Relaxed surfaces of YZr2N3 (P-3m1)

Miller indices refer to the conventional cell with roughly a = 3.3 Å, c = 8.1 Å. A slab's termination, or an adsorbate's site, needn't be the most stable one. Unless it was free, the lattice is the bulk crystal's, which may come from another functional.

A (01-12) slab with H added as an adsorbate (HN24Y8Zr16), relaxed in RPBE with the first 24 atoms held:
49
Lattice="6.6503 0 0 0 10.0099 0 0 0 22.504" pbc="T T F"
N 1.663 1.803 6.424
N 4.988 1.803 6.424
Y 0 9.99 6.439
Y 3.325 9.99 6.439
N 1.663 5.015 6.494
N 4.988 5.015 6.494
N 1.663 8.214 6.509
N 4.988 8.214 6.509
Zr 0 3.4 6.608
Zr 3.325 3.4 6.608
Zr 0 6.627 6.675
Zr 3.325 6.627 6.675
N 0 3.408 8.714
N 3.325 3.408 8.714
N 0 9.903 8.745
N 3.325 9.903 8.745
N 0 6.667 8.785
N 3.325 6.667 8.785
Y 1.663 1.624 8.855
Y 4.988 1.624 8.855
Zr 1.663 5.037 8.871
Zr 4.988 5.037 8.871
Zr 1.663 8.327 8.894
Zr 4.988 8.327 8.894
Zr 0 6.64 11.134
Zr 3.325 6.627 11.129
Zr 0 9.942 11.12
Zr 3.325 9.942 11.117
Y 0 3.358 11.164
Y 3.325 3.37 11.181
N 1.664 8.312 11.228
N 4.986 8.312 11.228
N 1.667 1.555 11.29
N 4.984 1.555 11.29
N 1.664 5.086 11.289
N 4.987 5.086 11.289
Zr 1.664 8.342 13.328
Zr 4.986 8.342 13.328
Zr 1.657 1.569 13.393
Zr 4.994 1.569 13.393
N 0 6.837 13.371
N 0 3.066 13.491
N 3.325 6.765 13.525
N 0 9.957 13.487
N 3.325 9.959 13.481
N 3.325 3.151 13.611
Y 1.605 4.984 13.746
Y 5.045 4.984 13.746
H -0.001 5.039 15.353

A (01-12) slab with H added as an adsorbate (HN24Y8Zr16), relaxed in RPBE with the first 24 atoms held:
49
Lattice="6.6503 0 0 0 10.0099 0 0 0 22.504" pbc="T T F"
N 1.663 1.803 6.424
N 4.988 1.803 6.424
Y 0 9.99 6.439
Y 3.325 9.99 6.439
N 1.663 5.015 6.494
N 4.988 5.015 6.494
N 1.663 8.214 6.509
N 4.988 8.214 6.509
Zr 0 3.4 6.608
Zr 3.325 3.4 6.608
Zr 0 6.627 6.675
Zr 3.325 6.627 6.675
N 0 3.408 8.714
N 3.325 3.408 8.714
N 0 9.903 8.745
N 3.325 9.903 8.745
N 0 6.667 8.785
N 3.325 6.667 8.785
Y 1.663 1.624 8.855
Y 4.988 1.624 8.855
Zr 1.663 5.037 8.871
Zr 4.988 5.037 8.871
Zr 1.663 8.327 8.894
Zr 4.988 8.327 8.894
Y 3.327 3.35 11.148
Y 6.648 3.35 11.148
Zr 3.344 6.676 11.134
Zr 6.631 6.676 11.134
Zr 3.348 9.925 11.138
Zr 6.628 9.925 11.138
N 1.663 8.317 11.246
N 4.988 8.318 11.234
N 1.663 1.553 11.301
N 4.988 1.556 11.302
N 1.663 5.086 11.255
N 4.988 5.084 11.274
Zr 1.663 1.577 13.392
Zr 4.988 1.583 13.407
N 0.02 6.755 13.443
N 3.305 6.755 13.443
Zr 1.663 8.339 13.354
N 0.006 9.974 13.478
N 3.319 9.974 13.478
N 3.329 3.166 13.575
N 6.646 3.166 13.575
Y 1.663 4.99 13.562
Y 4.988 5.006 13.594
Zr 4.988 8.348 13.566
H 4.988 8.178 15.522
